Relaxed structures: R-3m LiRhO2(0001) on F-43m GaP(110)

10 cells of LiRhO2(0001) on 4 of GaP(110), with [10-10] along [001]; the film is strained by +3.4% and +1.3% in the plane and −2.2% along its normal. The learned potential PET-MAD placed the film on the substrate, for up to three pairs of terminations. DFT then relaxed up to 6 Å on each side of the interface, with the rest of the substrate held and the rest of the film rigid, and the same atoms of each slab alone.

The interface (40 Ga, 40 Li, 80 O, 40 P and 40 Rh atoms), relaxed in r2SCAN+rVV10:
240
Lattice="0 5.4344 0 -15.3709 0 0 0 0 50.4" pbc="T T F"
P -11.534 1.202 6.6
P -7.692 1.202 6.6
P -3.849 1.202 6.6
P -0.006 1.202 6.6
Ga -13.455 2.338 7.2
Ga -9.613 2.338 7.2
Ga -5.77 2.338 7.2
Ga -1.927 2.338 7.2
Ga -11.529 0.001 8.649
Ga -7.686 0.001 8.649
Ga -3.843 0.001 8.649
Ga -0.001 0.001 8.649
P -13.452 4.078 8.735
P -9.609 4.078 8.735
P -5.766 4.078 8.735
P -1.924 4.078 8.735
P -11.529 1.336 10.626
P -7.686 1.336 10.626
P -3.843 1.336 10.626
P -0.001 1.336 10.626
Ga -13.448 2.704 10.664
Ga -9.606 2.704 10.664
Ga -5.763 2.704 10.664
Ga -1.92 2.704 10.664
Ga -11.528 0 12.562
Ga -7.685 0 12.562
Ga -3.843 0 12.562
Ga 0 0 12.562
P -13.45 4.076 12.562
P -9.607 4.076 12.562
P -5.764 4.076 12.562
P -1.921 4.076 12.562
P -11.528 1.359 14.484
P -7.685 1.359 14.484
P -3.843 1.359 14.484
P 0 1.359 14.484
Ga -13.45 2.717 14.484
Ga -9.607 2.717 14.484
Ga -5.764 2.717 14.484
Ga -1.921 2.717 14.484
Ga -11.528 0 16.405
Ga -7.685 0 16.405
Ga -3.843 0 16.405
Ga 0 0 16.405
P -13.45 4.076 16.405
P -9.607 4.076 16.405
P -5.764 4.076 16.405
P -1.921 4.076 16.405
P -11.528 1.359 18.326
P -7.685 1.359 18.326
P -3.843 1.359 18.326
P 0 1.359 18.326
Ga -13.45 2.717 18.326
Ga -9.607 2.717 18.326
Ga -5.764 2.717 18.326
Ga -1.921 2.717 18.326
Ga -15.368 5.428 20.239
Ga -11.529 5.427 20.241
Ga -7.689 5.429 20.238
Ga -3.843 5.429 20.236
P -13.448 4.064 20.262
P -9.61 4.064 20.261
P -5.766 4.07 20.253
P -1.919 4.069 20.253
P -15.366 1.378 22.17
P -11.529 1.369 22.18
P -7.691 1.38 22.168
P -3.843 1.389 22.158
Ga -13.445 2.746 22.227
Ga -9.613 2.746 22.225
Ga -5.769 2.75 22.211
Ga -1.916 2.749 22.212
Ga -15.361 5.123 23.749
Ga -7.696 5.124 23.744
Ga -3.842 5.13 23.725
Ga -11.53 5.121 23.77
P -5.766 3.974 24.224
P -1.92 3.972 24.227
P -13.448 3.949 24.262
P -9.61 3.951 24.257
Li -14.631 2.932 26.401
Li -8.529 2.928 26.408
Li -5.44 2.901 26.449
Li -2.348 2.903 26.446
Li -11.584 2.951 26.374
O -13.112 2.031 27.274
O -10.05 2.032 27.275
O -6.977 2.038 27.285
O -3.894 2.039 27.291
O -0.812 2.038 27.283
O -14.667 4.676 27.334
O -11.579 4.677 27.316
O -8.493 4.675 27.339
O -5.426 4.673 27.368
O -2.365 4.673 27.365
Rh -14.652 1.065 28.305
Rh -11.581 1.065 28.299
Rh -8.509 1.064 28.307
Rh -5.434 1.063 28.32
Rh -2.356 1.063 28.318
Rh -13.116 3.803 28.341
Rh -10.045 3.803 28.344
Rh -6.972 3.804 28.369
Rh -3.895 3.804 28.38
Rh -0.818 3.803 28.365
O -13.116 0.177 29.355
O -10.045 0.178 29.357
O -6.973 0.186 29.369
O -3.894 0.19 29.374
O -0.817 0.185 29.367
O -14.642 2.849 29.378
O -8.52 2.848 29.381
O -5.438 2.845 29.395
O -2.35 2.845 29.394
O -11.582 2.851 29.371
Li -13.119 2.004 30.595
Li -10.046 2.002 30.595
Li -6.974 1.995 30.602
Li -3.899 1.998 30.607
Li -0.824 2 30.601
Li -14.643 4.725 30.625
Li -11.583 4.724 30.62
Li -8.522 4.718 30.626
Li -5.442 4.711 30.635
Li -2.349 4.715 30.634
O -14.654 1.13 31.862
O -11.58 1.13 31.862
O -8.506 1.13 31.862
O -5.432 1.13 31.862
O -2.357 1.13 31.862
O -13.117 3.847 31.862
O -10.043 3.847 31.862
O -6.969 3.847 31.862
O -3.894 3.847 31.862
O -0.82 3.847 31.862
Rh -13.117 0.212 32.907
Rh -10.043 0.212 32.907
Rh -6.969 0.212 32.907
Rh -3.894 0.212 32.907
Rh -0.82 0.212 32.907
Rh -14.654 2.929 32.907
Rh -11.58 2.929 32.907
Rh -8.506 2.929 32.907
Rh -5.432 2.929 32.907
Rh -2.357 2.929 32.907
O -13.117 2.011 33.952
O -10.043 2.011 33.952
O -6.969 2.011 33.952
O -3.895 2.011 33.952
O -0.821 2.011 33.952
O -14.654 4.728 33.952
O -11.58 4.728 33.952
O -8.506 4.728 33.952
O -5.432 4.728 33.952
O -2.358 4.728 33.952
Li -14.654 1.117 35.185
Li -11.58 1.117 35.185
Li -8.506 1.117 35.185
Li -5.432 1.117 35.185
Li -2.358 1.117 35.185
Li -13.117 3.835 35.185
Li -10.043 3.835 35.185
Li -6.969 3.835 35.185
Li -3.895 3.835 35.185
Li -0.821 3.835 35.185
O -13.117 0.225 36.419
O -10.043 0.225 36.419
O -6.969 0.225 36.419
O -3.894 0.225 36.419
O -0.82 0.225 36.419
O -14.654 2.942 36.419
O -11.58 2.942 36.419
O -8.506 2.942 36.419
O -5.432 2.942 36.419
O -2.357 2.942 36.419
Rh -13.117 2.023 37.464
Rh -10.043 2.023 37.464
Rh -6.969 2.023 37.464
Rh -3.894 2.023 37.464
Rh -0.82 2.023 37.464
Rh -14.654 4.74 37.464
Rh -11.58 4.74 37.464
Rh -8.506 4.74 37.464
Rh -5.432 4.74 37.464
Rh -2.357 4.74 37.464
O -14.654 1.105 38.509
O -11.58 1.105 38.509
O -8.506 1.105 38.509
O -5.432 1.105 38.509
O -2.358 1.105 38.509
O -13.117 3.822 38.509
O -10.043 3.822 38.509
O -6.969 3.822 38.509
O -3.895 3.822 38.509
O -0.821 3.822 38.509
Li -13.112 0.221 39.709
Li -10.038 0.221 39.709
Li -6.963 0.221 39.709
Li -3.889 0.221 39.709
Li -0.815 0.221 39.709
Li -14.651 2.946 39.734
Li -11.577 2.946 39.734
Li -8.503 2.946 39.734
Li -5.428 2.946 39.734
Li -2.354 2.946 39.734
O -13.12 2.107 40.939
O -10.045 2.107 40.939
O -6.971 2.107 40.939
O -3.897 2.107 40.939
O -0.823 2.107 40.939
O -14.658 4.741 40.971
O -11.584 4.741 40.971
O -8.51 4.741 40.971
O -5.436 4.741 40.971
O -2.362 4.741 40.971
Rh -14.657 1.134 41.953
Rh -11.583 1.134 41.953
Rh -8.509 1.134 41.953
Rh -5.434 1.134 41.953
Rh -2.36 1.134 41.953
Rh -13.12 3.873 42.04
Rh -10.046 3.873 42.04
Rh -6.971 3.873 42.04
Rh -3.897 3.873 42.04
Rh -0.823 3.873 42.04
O -13.12 0.281 43.008
O -10.046 0.281 43.008
O -6.972 0.281 43.008
O -3.898 0.281 43.008
O -0.823 0.281 43.008
O -14.657 2.882 43.088
O -11.583 2.882 43.088
O -8.509 2.882 43.088
O -5.434 2.882 43.088
O -2.36 2.882 43.088
Li -13.119 1.991 43.835
Li -10.045 1.991 43.835
Li -6.971 1.991 43.835
Li -3.896 1.991 43.835
Li -0.822 1.991 43.835

The strained slab of R-3m LiRhO2(0001) alone (40 Li, 80 O and 40 Rh atoms), relaxed in r2SCAN+rVV10:
160
Lattice="0 5.4344 0 -15.3709 0 0 0 0 30.72" pbc="T T F"
Li -14.652 2.952 6.677
Li -11.577 2.952 6.677
Li -8.503 2.952 6.677
Li -5.429 2.952 6.677
Li -2.355 2.952 6.678
O -13.115 2.07 7.446
O -10.041 2.07 7.445
O -6.966 2.07 7.446
O -3.892 2.07 7.447
O -0.818 2.07 7.447
O -14.652 4.682 7.519
O -11.578 4.681 7.518
O -8.504 4.682 7.518
O -5.429 4.682 7.518
O -2.355 4.682 7.519
Rh -14.652 1.081 8.491
Rh -11.578 1.081 8.49
Rh -8.504 1.081 8.49
Rh -5.43 1.081 8.491
Rh -2.355 1.081 8.491
Rh -13.115 3.822 8.552
Rh -10.041 3.822 8.552
Rh -6.967 3.822 8.552
Rh -3.892 3.822 8.553
Rh -0.818 3.822 8.553
O -13.114 0.207 9.547
O -10.041 0.207 9.547
O -6.967 0.207 9.548
O -3.893 0.207 9.548
O -0.818 0.207 9.548
O -14.652 2.858 9.573
O -11.578 2.857 9.572
O -8.504 2.857 9.573
O -5.43 2.858 9.573
O -2.355 2.858 9.573
Li -13.115 2.023 10.78
Li -10.043 2.026 10.781
Li -6.969 2.022 10.781
Li -3.896 2.018 10.781
Li -0.819 2.015 10.781
Li -14.655 4.737 10.816
Li -8.506 4.746 10.815
Li -5.431 4.742 10.815
Li -2.357 4.735 10.815
Li -11.582 4.752 10.816
O -14.652 1.138 12.038
O -11.578 1.138 12.038
O -8.504 1.138 12.038
O -5.429 1.138 12.038
O -2.355 1.138 12.038
O -13.115 3.855 12.038
O -10.041 3.855 12.038
O -6.966 3.855 12.038
O -3.892 3.855 12.038
O -0.818 3.855 12.038
Rh -13.115 0.219 13.083
Rh -10.041 0.219 13.083
Rh -6.966 0.219 13.083
Rh -3.892 0.219 13.083
Rh -0.818 0.219 13.083
Rh -14.652 2.937 13.083
Rh -11.578 2.937 13.083
Rh -8.504 2.937 13.083
Rh -5.429 2.937 13.083
Rh -2.355 2.937 13.083
O -13.115 2.018 14.128
O -10.041 2.018 14.128
O -6.967 2.018 14.128
O -3.892 2.018 14.128
O -0.818 2.018 14.128
O -14.652 4.736 14.128
O -11.578 4.736 14.128
O -8.504 4.736 14.128
O -5.429 4.736 14.128
O -2.355 4.736 14.128
Li -14.652 1.125 15.361
Li -11.578 1.125 15.361
Li -8.504 1.125 15.361
Li -5.43 1.125 15.361
Li -2.355 1.125 15.361
Li -13.115 3.842 15.361
Li -10.041 3.842 15.361
Li -6.967 3.842 15.361
Li -3.893 3.842 15.361
Li -0.818 3.842 15.361
O -13.115 0.232 16.595
O -10.041 0.232 16.595
O -6.966 0.232 16.595
O -3.892 0.232 16.595
O -0.818 0.232 16.595
O -14.652 2.949 16.595
O -11.578 2.949 16.595
O -8.504 2.949 16.595
O -5.429 2.949 16.595
O -2.355 2.949 16.595
Rh -13.115 2.031 17.64
Rh -10.041 2.031 17.64
Rh -6.966 2.031 17.64
Rh -3.892 2.031 17.64
Rh -0.818 2.031 17.64
Rh -14.652 4.748 17.64
Rh -11.578 4.748 17.64
Rh -8.504 4.748 17.64
Rh -5.429 4.748 17.64
Rh -2.355 4.748 17.64
O -14.652 1.113 18.685
O -11.578 1.113 18.685
O -8.504 1.113 18.685
O -5.429 1.113 18.685
O -2.355 1.113 18.685
O -13.115 3.83 18.685
O -10.041 3.83 18.685
O -6.967 3.83 18.685
O -3.892 3.83 18.685
O -0.818 3.83 18.685
Li -13.11 0.228 19.885
Li -10.036 0.228 19.885
Li -6.961 0.228 19.885
Li -3.887 0.228 19.885
Li -0.813 0.228 19.885
Li -14.649 2.954 19.91
Li -11.575 2.954 19.91
Li -8.5 2.954 19.91
Li -5.426 2.954 19.91
Li -2.352 2.954 19.91
O -13.117 2.115 21.114
O -10.043 2.115 21.114
O -6.969 2.115 21.114
O -3.895 2.115 21.114
O -0.821 2.115 21.114
O -14.656 4.749 21.147
O -11.582 4.749 21.147
O -8.508 4.749 21.147
O -5.434 4.749 21.147
O -2.36 4.749 21.147
Rh -14.655 1.142 22.128
Rh -11.581 1.142 22.128
Rh -8.507 1.142 22.128
Rh -5.432 1.142 22.128
Rh -2.358 1.142 22.128
Rh -13.118 3.881 22.216
Rh -10.043 3.881 22.216
Rh -6.969 3.881 22.216
Rh -3.895 3.881 22.216
Rh -0.821 3.881 22.216
O -13.118 0.288 23.183
O -10.044 0.288 23.183
O -6.97 0.288 23.183
O -3.895 0.288 23.183
O -0.821 0.288 23.183
O -14.655 2.89 23.263
O -11.581 2.89 23.263
O -8.507 2.89 23.263
O -5.432 2.89 23.263
O -2.358 2.89 23.263
Li -13.117 1.998 24.011
Li -10.043 1.998 24.011
Li -6.968 1.998 24.011
Li -3.894 1.998 24.011
Li -0.82 1.998 24.011
